Relaxed surfaces of Li6CuAl2 (R-3m)

Miller indices refer to the conventional cell with roughly a = 7.8 Å, c = 7.8 Å. A slab's termination, or an adsorbate's site, needn't be the most stable one. Unless it was free, the lattice is the bulk crystal's, which may come from another functional.

A (11-20) slab (4 Al, 2 Cu and 12 Li atoms), relaxed in r2SCAN with the first 9 atoms held:
18
Lattice="5.208 0 0 -1.3939 6.7115 0 0 0 20.6799" pbc="T T F"
Li 0 0 5.879
Li 1.282 2.216 5.894
Li 2.532 4.496 5.894
Al 3.844 2.169 7.079
Al -0.03 4.542 7.079
Cu 2.604 0 7.179
Li 0 0 8.444
Li 1.28 2.24 8.424
Li 2.534 4.471 8.424
Li -0.68 3.373 9.733
Li 0.595 5.619 9.746
Li 3.237 1.136 9.772
Cu 1.904 3.356 10.981
Al 0.676 1.183 11.113
Al 3.147 5.536 11.089
Li 3.242 1.091 12.3
Li 4.444 3.348 12.292
Li 0.583 5.536 12.262
